Relaxed structures from a DFT study of these cases:
- an S vacancy with added 2 F near the interface of amorphous SiO2 on monolayer MoS2
- an S vacancy near the interface of amorphous SiO2 on monolayer MoS2

They can include metastable forms and reference structures, such as a clean host or a free molecule. Learned potentials proposed many of the starting structures, and made any amorphous part.

A periodic cell (F2H8Mo16O86S31Si41, charge -3, net moment 1 μB), relaxed in r2SCAN+rVV10:
184
Lattice="12.6898 0 0 0 10.9897 0 0 0 22.2049" pbc="T T T"
S 0.265 5.707 1.315
S 3.532 5.659 1.306
S 0.33 0.193 1.418
S 3.513 0.155 1.397
S 6.678 0.167 1.415
S 9.843 0.178 1.422
S 1.915 2.892 1.377
S 5.073 2.866 1.399
S 8.248 2.902 1.431
S 11.402 2.903 1.384
S 6.666 5.636 1.398
S 9.828 5.66 1.44
S 1.917 8.401 1.415
S 5.101 8.402 1.372
S 8.256 8.425 1.409
S 11.41 8.425 1.392
Mo 1.871 4.793 2.769
Mo 0.301 2.086 2.937
Mo 5.062 4.717 2.93
Mo 11.435 4.753 2.933
Mo 0.304 7.486 2.932
Mo 3.515 7.465 2.911
Mo 6.665 7.479 2.941
Mo 3.502 1.955 2.967
Mo 6.655 1.99 2.981
Mo 9.85 2.006 2.984
Mo 8.237 4.74 2.974
Mo 9.834 7.506 2.966
Mo 1.941 10.222 2.952
Mo 5.097 10.211 2.955
Mo 8.255 10.243 2.974
Mo 11.424 10.235 2.958
F 2.005 2.403 4.39
S 3.414 5.575 4.431
S 3.515 0.13 4.49
S 0.333 0.21 4.474
S 6.663 0.152 4.529
S 9.848 0.162 4.524
S 5.04 2.917 4.529
S 8.249 2.912 4.537
S 11.461 2.969 4.534
S 0.367 5.597 4.471
S 6.633 5.649 4.504
S 9.847 5.662 4.509
S 1.924 8.373 4.484
S 5.077 8.364 4.497
S 8.236 8.399 4.516
S 11.438 8.397 4.522
H 11.813 0.94 6.519
H 11.719 6.521 6.915
O 4.636 10.228 7.12
O 11.286 1.297 7.245
H 3.849 10.796 7.167
H 10.157 8.183 7.543
O 9.564 8.953 7.528
F 2.326 0.978 7.642
O 11.023 3.937 7.723
O 11.175 6.606 7.709
O 0.755 2.801 7.86
Si 11.854 2.577 8.046
O 7.11 9.774 7.979
Si 5.598 10.168 8.396
Si 10.993 5.271 8.633
Si 8.412 9.07 8.634
Si 1.845 2.029 8.865
O 5.553 0.589 9.195
O 3.439 2.327 9.192
O 9.527 5.426 9.321
O 8.043 7.623 9.266
O 5.119 8.998 9.428
O 11.552 2.255 9.639
O 6.824 5.391 9.645
O 1.077 0.795 9.701
O 12.174 5.155 9.729
Si 4.812 1.863 9.839
O 5.866 3.082 9.797
Si 8.211 6.17 9.891
O 8.856 9.957 9.914
O 1.411 3.267 10.212
Si 12.342 1.061 10.394
O 11.343 10.759 10.376
Si 5.798 4.512 10.516
O 4.324 5.14 10.457
O 1.851 5.895 10.454
Si 0.773 4.664 10.595
Si 4.592 8.928 10.93
Si 9.823 10.729 10.908
O 9.223 1.249 11.098
O 3.735 7.601 11.128
Si 3.254 6.076 11.198
O 3.626 10.179 11.288
O 4.607 1.598 11.435
O 8.308 6.129 11.517
O 12.625 1.357 11.98
O 10.753 5.929 12.013
O 5.861 8.977 11.964
O 6.113 4.412 12.128
O 9.304 3.647 12.197
O 0.345 4.805 12.212
Si 3.898 0.441 12.283
Si 8.792 2.121 12.382
Si 9.336 5.267 12.398
O 9.806 10.031 12.394
O 7.176 2.116 12.552
O 0.928 9.931 12.577
O 3.118 5.725 12.795
O 0.084 7.444 12.809
Si 0.959 0.543 12.906
O 2.506 1.008 12.859
Si 12.119 5.96 12.868
Si 6.289 3.27 13.252
Si 6.03 9.732 13.391
Si 0.881 8.635 13.538
O 4.888 10.886 13.464
O 7.493 10.36 13.589
O 9.337 1.277 13.686
Si 9.078 10.648 13.708
O 2.383 8.073 13.844
O 4.898 2.751 13.92
O 9.08 5.53 13.965
Si 2.879 6.554 14.154
O 0.458 0.757 14.427
O 11.653 5.784 14.427
O 7.141 3.81 14.536
O 5.844 8.658 14.573
O 0.215 9.16 14.946
O 4.283 6.584 14.976
O 9.667 9.972 15.045
O 1.734 5.894 15.119
Si 10.174 5.915 15.083
Si 4.305 2.811 15.427
O 3.034 3.772 15.458
O 9.679 7.377 15.565
Si 0.436 10.639 15.598
Si 5.08 7.794 15.684
O 3.837 1.351 15.92
Si 7.012 3.589 16.133
Si 1.992 4.73 16.218
Si 9.468 8.849 16.191
O 10.173 4.863 16.309
O 5.435 3.396 16.439
O 1.855 10.648 16.369
O 4.026 8.743 16.47
O 11.997 0.133 16.606
O 7.808 2.244 16.604
O 0.707 3.832 16.673
O 6.164 7.26 16.778
O 7.991 9.096 16.851
Si 2.862 0.724 17.043
O 7.657 4.819 16.976
O 10.607 8.952 17.307
Si 9.179 4.798 17.585
O 2.616 5.354 17.585
O 9.822 0.958 17.71
O 2.047 1.877 17.82
Si 6.91 8.306 17.795
Si 11.389 0.707 17.978
Si 8.636 2.006 17.991
Si 0.813 2.914 18.035
Si 4.083 9.288 18
O 3.766 10.874 18.081
O 12.156 2.087 18.352
O 9.327 3.417 18.407
O 5.664 9.16 18.438
O 9.571 6.038 18.504
O 0.178 8.362 18.51
Si 11.376 8.976 18.727
O 2.945 8.49 18.82
O 7.752 7.759 19.039
H 7.049 0.826 19.11
O 11.534 10.554 19.12
O 7.678 1.544 19.2
O 1.178 3.925 19.241
Si 2.248 5.165 19.175
Si 1.488 8.099 19.468
Si 9.137 7.132 19.622
O 1.541 6.502 19.739
O 10.395 8.172 19.744
O 3.615 4.84 19.954
O 1.171 8.998 20.748
H 3.666 4.976 20.91
O 8.71 6.473 20.998
H 1.549 8.826 21.633
H 9.311 6.194 21.712

A periodic cell (F2H8Mo16O86S31Si41, charge -3, net moment 1 μB), relaxed in r2SCAN+rVV10:
184
Lattice="12.6898 0 0 0 10.9897 0 0 0 22.2049" pbc="T T T"
S 0.235 0.161 1.524
S 6.602 0.248 1.509
S 9.758 0.234 1.504
S 5.067 2.975 1.51
S 8.201 2.966 1.548
S 11.378 2.953 1.541
S 6.597 5.682 1.537
S 5.038 8.445 1.478
S 11.343 8.417 1.498
S 8.203 8.458 1.504
S 3.394 0.247 1.558
S 9.825 5.672 1.578
S 1.856 8.419 1.556
S 1.854 2.971 1.713
S 0.37 5.644 1.7
S 3.345 5.64 1.681
Mo 5.04 10.275 3.039
Mo 0.178 1.945 3.101
Mo 3.585 2.116 3.119
Mo 6.61 2.079 3.11
Mo 9.788 2.058 3.101
Mo 5.059 4.759 3.136
Mo 8.195 4.791 3.1
Mo 6.627 7.539 3.057
Mo 9.77 7.534 3.08
Mo 0.229 7.591 3.111
Mo 3.48 7.592 3.093
Mo 1.806 10.224 3.089
Mo 11.305 10.241 3.056
Mo 8.182 10.298 3.056
Mo 11.374 4.766 3.159
Mo 1.856 4.692 3.4
F 1.813 2.083 4.351
S 0.174 0.103 4.626
S 3.479 0.183 4.591
S 6.599 0.208 4.619
S 9.745 0.201 4.62
S 5.073 8.481 4.61
S 8.186 8.467 4.616
S 11.312 8.456 4.65
S 11.393 2.937 4.685
S 8.206 2.967 4.666
S 6.632 5.728 4.656
S 9.759 5.713 4.664
S 0.163 5.832 4.734
S 3.544 5.819 4.698
S 1.859 8.44 4.658
S 5.052 2.993 4.76
F 1.846 4.044 5.347
H 11.688 0.832 6.511
H 4.841 9.025 6.645
H 11.758 6.398 6.809
O 11.352 1.151 7.364
H 10.359 8.122 7.541
O 11.27 6.529 7.648
O 4.729 9.247 7.59
O 11.112 3.864 7.716
O 9.837 8.935 7.656
O 0.826 2.7 7.92
Si 11.892 2.492 8.042
O 7.365 9.795 7.986
Si 5.832 10.001 8.457
O 5.474 0.585 8.637
Si 11.039 5.224 8.577
Si 8.601 8.992 8.657
O 3.316 2.123 8.856
Si 1.759 2.313 9.179
O 8.113 7.524 9.157
O 9.567 5.327 9.258
Si 4.766 1.746 9.47
O 5.745 3.023 9.488
O 6.83 5.307 9.503
O 11.62 2.24 9.663
O 12.201 5.149 9.722
O 1.161 0.9 9.792
Si 8.227 6.067 9.787
O 5.776 9.367 9.96
O 8.989 9.765 10.036
O 1.535 3.458 10.338
Si 5.752 4.411 10.291
O 4.253 5.005 10.288
Si 12.362 1.043 10.447
O 1.875 6.049 10.436
O 11.436 10.707 10.442
Si 0.789 4.86 10.646
O 4.012 7.534 10.69
Si 3.366 6.117 11.034
Si 9.909 10.637 10.981
O 9.303 1.165 11.095
O 4.592 1.407 11.057
Si 4.768 8.874 11.084
O 8.299 6.018 11.418
O 3.629 9.995 11.372
O 6.083 4.289 11.892
O 12.65 1.431 12.009
O 10.752 5.918 11.979
Si 3.937 0.406 12.125
O 9.333 3.596 12.168
O 0.393 4.959 12.246
Si 8.807 2.07 12.336
Si 9.338 5.222 12.344
O 7.181 2.05 12.403
O 5.659 8.659 12.435
O 0.943 10.019 12.516
O 9.898 10.015 12.497
O 2.576 1.07 12.685
O 3.318 5.897 12.659
O 0.025 7.565 12.732
Si 1.039 0.614 12.883
Si 12.086 6.08 12.867
Si 6.277 3.213 13.07
O 4.984 0.035 13.318
Si 0.886 8.713 13.458
Si 5.979 9.768 13.574
O 7.503 10.27 13.557
O 9.283 1.268 13.687
O 4.872 2.717 13.722
O 2.395 8.149 13.707
Si 9.067 10.634 13.752
O 9.081 5.527 13.904
Si 2.982 6.669 14.038
O 7.118 3.793 14.341
O 0.642 0.817 14.43
O 11.625 5.94 14.421
O 1.834 5.941 14.95
O 4.36 6.78 14.898
O 0.244 9.218 14.876
Si 10.122 5.985 15.047
O 5.703 9.085 15.002
O 9.6 10.026 15.135
Si 4.291 2.775 15.242
O 3.054 3.78 15.269
O 9.547 7.424 15.508
Si 0.48 10.671 15.572
O 3.792 1.327 15.748
Si 7.009 3.583 15.947
Si 5.016 7.902 15.861
Si 2.045 4.76 16.051
O 5.436 3.34 16.243
Si 9.443 8.86 16.244
O 10.154 4.936 16.27
O 7.842 2.269 16.431
O 1.855 10.628 16.411
O 11.977 0.167 16.5
O 0.741 3.884 16.504
O 3.846 8.576 16.749
O 7.609 4.84 16.779
O 6.148 7.324 16.883
Si 2.886 0.754 16.963
O 8.027 9.107 17.016
O 10.686 8.898 17.246
O 2.681 5.368 17.415
Si 9.089 4.862 17.494
O 9.826 1.032 17.621
O 2.08 1.95 17.679
Si 11.388 0.756 17.88
Si 8.605 2.047 17.864
Si 0.832 2.974 17.878
Si 6.891 8.352 17.93
O 3.834 10.97 18.005
O 12.183 2.135 18.205
Si 4.043 9.368 18.16
O 9.228 3.481 18.314
O 9.4 6.133 18.397
O 5.644 9.24 18.522
O 0.201 8.424 18.557
Si 11.381 9.005 18.707
H 7.066 0.771 18.962
O 7.601 1.565 19.019
Si 2.311 5.189 19.011
O 11.509 10.606 19.027
O 1.189 3.995 19.074
O 2.907 8.782 19.136
O 7.678 7.803 19.212
O 1.662 6.534 19.594
Si 9.115 7.148 19.643
Si 1.46 8.139 19.579
O 10.364 8.209 19.694
O 3.68 4.794 19.754
H 3.726 4.785 20.718
O 0.934 8.778 20.934
O 8.863 6.35 20.979
H 9.408 6.231 21.779
H 1.358 8.67 21.815

A periodic cell (F2H8Mo16O86S31Si41, charge -3, net moment 1 μB), relaxed in r2SCAN+rVV10:
184
Lattice="12.6898 0 0 0 10.9897 0 0 0 22.2049" pbc="T T T"
S 6.865 0.137 1.518
S 10.059 0.151 1.516
S 8.43 2.924 1.474
S 11.652 2.922 1.545
S 6.8 5.608 1.543
S 10.016 5.677 1.525
S 5.251 8.353 1.543
S 8.43 8.389 1.515
S 11.614 8.433 1.539
S 0.546 0.162 1.569
S 3.663 5.627 1.581
S 0.519 5.671 1.571
S 2.128 8.429 1.617
S 3.71 0.267 1.706
S 5.168 2.82 1.693
S 2.126 2.906 1.712
Mo 9.997 2.012 3.036
Mo 0.498 1.936 3.148
Mo 6.948 1.959 3.082
Mo 8.427 4.737 3.07
Mo 11.564 4.785 3.094
Mo 3.692 7.44 3.142
Mo 6.856 7.449 3.083
Mo 0.486 7.526 3.108
Mo 10.013 7.504 3.083
Mo 5.345 10.158 3.103
Mo 8.454 10.217 3.065
Mo 11.645 10.251 3.107
Mo 5.262 4.72 3.16
Mo 2.1 4.793 3.176
Mo 2.111 10.237 3.18
Mo 3.581 2.043 3.393
F 1.3 3.368 4.531
S 6.903 0.137 4.634
S 10.027 0.182 4.606
S 8.472 2.917 4.64
S 11.533 2.913 4.602
S 9.985 5.677 4.638
S 8.433 8.399 4.633
S 3.783 0.023 4.721
S 0.541 0.165 4.745
S 5.434 2.885 4.704
S 6.876 5.641 4.663
S 0.44 5.74 4.665
S 5.299 8.345 4.659
S 2.095 8.379 4.694
S 11.59 8.429 4.657
S 3.695 5.607 4.752
F 3.065 2.348 5.353
H 10.898 0.998 6.493
H 4.788 8.973 6.687
H 11.6 6.493 6.814
O 11.071 1.202 7.426
H 10.276 8.177 7.587
O 4.663 9.183 7.63
O 11.014 3.922 7.696
O 11.149 6.594 7.668
O 9.751 8.988 7.7
O 0.672 2.675 7.871
Si 11.732 2.516 8.032
O 7.274 9.828 8.017
Si 5.734 10.006 8.478
O 5.336 0.584 8.613
Si 10.934 5.268 8.575
Si 8.504 9.019 8.689
O 3.19 2.14 8.816
Si 1.631 2.321 9.125
O 8.01 7.541 9.162
O 9.466 5.35 9.263
Si 4.634 1.756 9.437
O 5.625 3.026 9.464
O 6.733 5.309 9.495
O 11.522 2.28 9.668
O 12.105 5.203 9.706
O 1.048 0.918 9.773
Si 8.121 6.083 9.79
O 5.689 9.408 9.996
O 8.884 9.767 10.084
O 1.421 3.486 10.271
Si 5.648 4.411 10.274
O 4.153 5.013 10.28
Si 12.258 1.074 10.444
O 1.787 6.073 10.431
O 11.332 10.737 10.446
Si 0.695 4.886 10.619
O 3.943 7.54 10.695
O 4.458 1.416 11.026
Si 3.278 6.13 11.032
Si 9.815 10.656 11.005
O 9.209 1.183 11.114
Si 4.679 8.887 11.107
O 8.192 6.03 11.422
O 3.526 9.994 11.394
O 5.986 4.289 11.873
O 12.561 1.456 12.005
O 10.652 5.927 11.972
Si 3.836 0.42 12.118
O 9.23 3.613 12.184
O 0.297 4.969 12.221
Si 9.236 5.241 12.349
O 7.084 2.057 12.412
Si 8.709 2.085 12.354
O 5.565 8.672 12.461
O 0.836 10.033 12.513
O 9.818 10.042 12.525
O 2.479 1.075 12.699
O 3.226 5.91 12.657
O 12.617 7.574 12.723
Si 0.937 0.628 12.882
Si 11.992 6.086 12.852
Si 6.18 3.229 13.064
O 4.907 0.068 13.298
Si 0.784 8.724 13.451
Si 5.885 9.794 13.587
O 7.417 10.276 13.588
O 9.184 1.288 13.709
O 4.777 2.737 13.717
O 2.294 8.161 13.701
Si 8.979 10.653 13.779
O 8.988 5.559 13.908
Si 2.89 6.685 14.035
O 7.022 3.824 14.329
O 0.526 0.827 14.427
O 11.541 5.938 14.408
O 4.27 6.807 14.892
O 0.144 9.225 14.873
O 1.749 5.951 14.951
Si 10.043 6.002 15.044
O 5.58 9.133 15.022
Si 4.204 2.791 15.239
O 9.519 10.049 15.162
O 2.95 3.774 15.261
O 9.489 7.445 15.513
Si 0.396 10.676 15.569
O 3.732 1.338 15.755
Si 6.918 3.615 15.936
Si 4.919 7.923 15.866
Si 1.958 4.767 16.048
O 5.344 3.379 16.234
O 10.072 4.95 16.266
Si 9.376 8.873 16.263
O 7.747 2.298 16.418
O 1.795 10.626 16.368
O 11.922 0.166 16.534
O 0.651 3.902 16.513
O 7.525 4.869 16.768
O 3.747 8.563 16.778
Si 2.808 0.754 16.949
O 6.065 7.344 16.872
O 7.959 9.107 17.041
O 10.621 8.906 17.267
O 2.614 5.366 17.407
Si 9.003 4.883 17.488
O 9.748 1.065 17.587
O 1.983 1.941 17.658
Si 8.519 2.067 17.844
Si 11.3 0.778 17.889
Si 0.752 2.981 17.879
Si 6.806 8.354 17.937
O 3.742 10.971 18.005
O 12.097 2.155 18.218
Si 3.956 9.371 18.176
O 9.132 3.501 18.308
O 9.32 6.154 18.391
O 5.561 9.248 18.527
O 0.112 8.472 18.651
Si 11.282 9.034 18.744
H 6.989 0.77 18.929
O 7.522 1.563 18.998
Si 2.247 5.194 19.003
O 1.137 3.99 19.077
O 11.385 10.639 19.052
O 7.574 7.786 19.224
O 2.829 8.799 19.171
O 1.582 6.537 19.572
Si 9.022 7.15 19.65
Si 1.393 8.141 19.629
O 3.621 4.822 19.749
O 10.252 8.233 19.714
H 3.671 4.829 20.712
O 8.796 6.334 20.981
O 0.925 8.718 21.033
H 9.378 6.224 21.757
H 1.424 8.628 21.872

A periodic cell (F2H8Mo16O86S31Si41, charge -3, net moment 1 μB), relaxed in r2SCAN+rVV10:
184
Lattice="12.6898 0 0 0 10.9897 0 0 0 22.2049" pbc="T T T"
S 11.103 2.326 1.206
S 0.028 10.467 1.209
S 1.66 2.305 1.279
S 4.808 2.284 1.319
S 7.962 2.312 1.283
S 3.215 5.016 1.322
S 9.557 5.046 1.321
S 0.049 5.06 1.277
S 6.391 5.058 1.31
S 1.641 7.764 1.324
S 4.807 7.808 1.323
S 11.147 7.761 1.308
S 6.387 10.538 1.319
S 9.557 10.525 1.282
S 3.242 10.573 1.315
S 7.966 7.795 1.352
Mo 0.009 1.343 2.647
Mo 9.566 1.389 2.804
Mo 1.547 4.112 2.847
Mo 11.157 4.133 2.834
Mo 1.62 9.636 2.827
Mo 11.155 9.611 2.827
Mo 3.236 1.408 2.884
Mo 6.412 1.38 2.865
Mo 4.845 4.11 2.872
Mo 7.977 4.139 2.867
Mo 0.044 6.852 2.869
Mo 3.232 6.878 2.864
Mo 6.382 6.878 2.886
Mo 9.567 6.869 2.883
Mo 4.798 9.639 2.887
Mo 7.983 9.635 2.868
S 11.252 2.268 4.308
F 2.109 2.503 4.302
S 0.072 10.633 4.344
S 4.841 2.285 4.426
S 8.02 2.296 4.407
S 3.188 5.017 4.379
S 6.399 5.044 4.44
S 9.58 5.027 4.421
S 1.635 7.805 4.401
S 4.794 7.801 4.441
S 7.979 7.801 4.436
S 11.167 7.802 4.421
S 6.407 10.546 4.427
S 3.163 10.566 4.417
S 9.591 10.565 4.384
S 0.025 5.005 4.456
H 11.197 1.554 6.413
H 11.7 6.78 6.883
H 3.895 0.09 7.137
O 4.699 10.535 7.077
O 11.191 1.572 7.38
O 9.474 9.034 7.436
H 10.133 8.323 7.514
F 2.402 1.269 7.623
O 11.229 6.878 7.719
O 11.079 4.216 7.782
O 0.768 3.02 7.867
O 7.127 9.998 8.008
Si 11.87 2.833 8.119
Si 5.612 10.411 8.386
Si 8.432 9.271 8.627
Si 11.067 5.561 8.671
Si 1.909 2.295 8.859
O 5.587 0.807 9.223
O 3.51 2.578 9.205
O 9.609 5.732 9.372
O 8.037 7.878 9.366
O 5.071 9.228 9.374
O 1.174 1.058 9.716
O 11.642 2.515 9.72
O 12.274 5.469 9.74
O 6.909 5.592 9.715
O 9.015 10.189 9.823
Si 4.866 2.091 9.87
O 5.947 3.287 9.852
Si 8.268 6.419 9.96
O 1.493 3.553 10.179
O 11.461 0.014 10.4
Si 12.451 1.309 10.436
O 1.968 6.164 10.495
Si 5.893 4.706 10.595
Si 0.871 4.945 10.596
O 4.414 5.325 10.558
Si 4.677 9.162 10.919
Si 9.925 10.947 10.878
O 9.295 1.453 11.085
O 3.907 7.801 11.218
Si 3.36 6.298 11.274
O 3.688 10.38 11.328
O 4.659 1.81 11.462
O 8.379 6.356 11.583
O 6.013 9.286 11.862
O 0.06 1.593 12.017
O 10.827 6.127 12.046
O 9.371 3.848 12.203
O 6.233 4.596 12.202
O 0.44 5.047 12.212
Si 3.986 0.639 12.32
Si 8.882 2.312 12.385
Si 9.409 5.465 12.433
O 9.882 10.218 12.351
O 7.268 2.287 12.584
O 0.997 10.149 12.627
O 2.608 1.201 12.928
O 3.178 5.951 12.864
Si 12.197 6.173 12.892
O 0.133 7.672 12.866
Si 1.057 0.76 12.956
Si 6.398 3.436 13.314
Si 6.158 9.938 13.344
O 5.003 0.087 13.475
Si 0.938 8.859 13.595
O 7.609 10.564 13.608
O 9.464 1.462 13.67
Si 9.198 10.832 13.69
O 2.434 8.289 13.911
O 4.995 2.933 13.966
O 9.163 5.707 14.004
Si 2.949 6.779 14.227
O 11.749 5.947 14.447
O 5.968 8.779 14.444
O 0.549 0.991 14.469
O 7.264 3.925 14.611
O 4.358 6.812 15.04
O 0.27 9.402 14.996
O 9.808 10.141 15.012
Si 10.274 6.085 15.108
O 1.821 6.112 15.205
Si 4.384 3.002 15.467
O 3.124 3.98 15.479
O 9.81 7.555 15.593
Si 5.223 8.03 15.65
Si 0.492 10.883 15.646
O 3.889 1.55 15.954
Si 7.099 3.748 16.212
Si 9.621 9.043 16.188
Si 2.1 4.928 16.277
O 10.263 5.018 16.32
O 4.232 9.072 16.397
O 5.513 3.582 16.485
O 1.891 10.873 16.454
O 12.031 0.423 16.612
O 0.808 4.041 16.737
O 6.311 7.509 16.747
O 7.872 2.416 16.751
O 8.158 9.307 16.866
O 7.749 4.999 17.022
Si 2.935 0.933 17.102
O 10.789 9.164 17.279
Si 9.282 4.994 17.604
O 2.755 5.514 17.645
Si 7.047 8.539 17.796
O 9.9 1.159 17.878
O 2.146 2.095 17.893
Si 11.484 0.934 18.034
Si 4.229 9.513 17.964
O 3.85 0.087 18.121
Si 8.722 2.225 18.128
Si 0.91 3.129 18.102
O 12.25 2.309 18.421
O 5.789 9.363 18.441
O 9.447 3.645 18.472
O 9.696 6.269 18.464
O 0.325 8.548 18.555
O 3.085 8.631 18.69
Si 11.526 9.181 18.718
O 7.871 7.977 19.054
O 11.707 10.75 19.13
Si 2.378 5.341 19.234
O 7.696 1.751 19.273
O 1.268 4.139 19.311
Si 1.679 8.287 19.452
Si 9.275 7.344 19.591
O 10.507 8.41 19.717
O 1.705 6.703 19.781
O 3.729 4.978 20.024
H 7.924 1.797 20.206
O 1.536 9.224 20.742
O 9.027 6.546 20.943
H 3.705 4.946 20.992
H 1.644 8.852 21.632
H 8.649 6.986 21.724

A periodic cell (F2H8Mo16O86S31Si41, charge -2), relaxed in r2SCAN+rVV10:
184
Lattice="12.6898 0 0 0 10.9897 0 0 0 22.2049" pbc="T T T"
S 5.243 2.841 1.335
S 3.589 10.988 1.346
S 6.768 0.059 1.425
S 1.988 2.83 1.425
S 8.371 2.833 1.431
S 6.764 5.568 1.437
S 5.157 8.274 1.443
S 0.393 0.124 1.476
S 9.942 0.082 1.462
S 11.533 2.822 1.462
S 3.533 5.547 1.463
S 0.43 5.576 1.477
S 9.95 5.575 1.477
S 1.999 8.3 1.499
S 8.349 8.314 1.469
S 11.519 8.342 1.483
Mo 3.648 1.878 2.773
Mo 6.763 1.913 2.955
Mo 9.922 1.916 3.012
Mo 0.432 1.966 3.03
Mo 1.964 4.605 3.036
Mo 5.17 4.625 2.963
Mo 8.346 4.654 3.004
Mo 11.518 4.665 3.02
Mo 0.404 7.414 3.038
Mo 3.58 7.375 3.027
Mo 6.748 7.388 3.002
Mo 9.934 7.407 3.032
Mo 5.161 10.13 2.962
Mo 2.008 10.171 2.987
Mo 8.343 10.155 3.001
Mo 11.515 10.18 3.04
S 6.73 0.085 4.524
S 3.568 0.184 4.461
S 5.084 2.785 4.477
F 1.601 3.051 4.454
S 6.733 5.548 4.545
S 0.456 0.127 4.577
S 9.903 0.09 4.576
S 8.314 2.822 4.557
S 11.507 2.842 4.553
S 3.585 5.499 4.563
S 0.408 5.577 4.587
S 9.92 5.568 4.58
S 2.01 8.344 4.573
S 5.164 8.319 4.558
S 8.321 8.32 4.562
S 11.511 8.34 4.594
H 11.866 0.812 6.729
O 4.598 10.233 7.117
O 11.22 1.365 7.182
H 11.903 6.674 7.155
H 3.813 10.804 7.186
O 9.541 8.974 7.514
F 2.264 0.996 7.574
H 10.13 8.201 7.565
O 10.98 3.967 7.695
O 0.711 2.818 7.823
O 11.146 6.645 7.751
O 7.081 9.781 7.936
Si 11.811 2.612 8.035
Si 5.579 10.186 8.388
Si 10.956 5.283 8.643
Si 8.382 9.097 8.621
Si 1.805 2.042 8.829
O 3.407 2.318 9.124
O 5.541 0.62 9.159
O 9.485 5.436 9.302
O 8.039 7.65 9.261
O 5.127 9.024 9.433
O 1.025 0.799 9.639
O 11.521 2.282 9.62
O 6.798 5.43 9.623
O 5.819 3.124 9.735
O 12.144 5.133 9.716
Si 4.783 1.892 9.796
Si 8.184 6.195 9.892
O 8.807 10.006 9.885
O 1.39 3.262 10.177
O 11.3 10.779 10.33
Si 12.306 1.073 10.363
O 4.292 5.189 10.397
O 1.81 5.891 10.421
Si 5.758 4.546 10.473
Si 0.749 4.653 10.586
Si 4.548 8.95 10.919
Si 9.786 10.76 10.885
O 9.201 1.283 11.076
O 3.647 7.645 11.056
Si 3.216 6.107 11.152
O 3.604 10.225 11.249
O 4.567 1.646 11.391
O 8.292 6.144 11.515
O 12.6 1.367 11.94
O 10.742 5.943 12.005
O 5.784 8.952 11.992
O 6.065 4.438 12.081
Si 3.871 0.485 12.248
O 9.286 3.668 12.187
O 0.325 4.797 12.199
Si 8.763 2.146 12.365
Si 9.324 5.285 12.399
O 9.777 10.056 12.365
O 7.145 2.15 12.517
O 0.909 9.944 12.538
O 3.113 5.757 12.748
O 2.474 1.038 12.826
O 0.091 7.442 12.78
Si 0.932 0.556 12.872
Si 12.11 5.966 12.859
Si 6.256 3.306 13.211
Si 5.982 9.759 13.388
O 4.865 10.938 13.423
Si 0.877 8.647 13.5
O 7.459 10.364 13.548
O 9.294 1.294 13.667
Si 9.041 10.664 13.681
O 2.387 8.104 13.801
O 4.874 2.782 13.888
O 9.08 5.54 13.969
Si 2.878 6.583 14.111
O 0.414 0.766 14.386
O 11.647 5.804 14.421
O 7.11 3.867 14.486
O 5.781 8.743 14.616
O 4.28 6.606 14.937
O 0.211 9.165 14.91
O 9.635 9.991 15.018
O 1.724 5.921 15.064
Si 10.17 5.94 15.085
Si 4.29 2.849 15.398
O 2.996 3.777 15.418
O 9.664 7.401 15.557
Si 0.444 10.645 15.554
Si 5.041 7.814 15.69
O 3.87 1.384 15.915
Si 6.986 3.651 16.082
Si 1.966 4.757 16.163
Si 9.445 8.876 16.171
O 10.177 4.913 16.337
O 1.89 10.664 16.27
O 5.407 3.479 16.4
O 3.953 8.698 16.505
O 12.045 0.128 16.608
O 7.751 2.288 16.55
O 0.679 3.868 16.63
O 6.146 7.288 16.767
O 7.977 9.117 16.846
O 7.646 4.864 16.939
Si 2.86 0.739 16.993
O 10.601 8.985 17.274
O 2.594 5.388 17.529
O 9.828 0.992 17.581
Si 9.152 4.809 17.584
O 2.01 1.88 17.754
Si 6.882 8.342 17.784
Si 11.377 0.742 17.928
Si 8.611 1.985 17.9
Si 0.793 2.934 17.977
Si 4.046 9.299 18.01
O 3.73 10.886 18.059
O 12.128 2.127 18.312
O 9.259 3.405 18.373
O 5.623 9.163 18.44
O 0.15 8.425 18.544
O 9.52 5.998 18.583
Si 11.337 9.033 18.707
O 2.913 8.54 18.882
O 7.731 1.268 19.046
O 7.721 7.781 19.031
Si 2.228 5.185 19.111
O 11.475 10.612 19.103
O 1.181 3.931 19.193
H 6.87 1.609 19.293
Si 1.454 8.113 19.484
Si 9.11 7.167 19.614
O 1.513 6.506 19.703
O 10.349 8.228 19.714
O 3.608 4.869 19.888
H 3.634 4.974 20.845
O 1.127 8.932 20.826
O 8.819 6.503 21.04
H 1.603 8.753 21.652
H 8.621 7.084 21.788
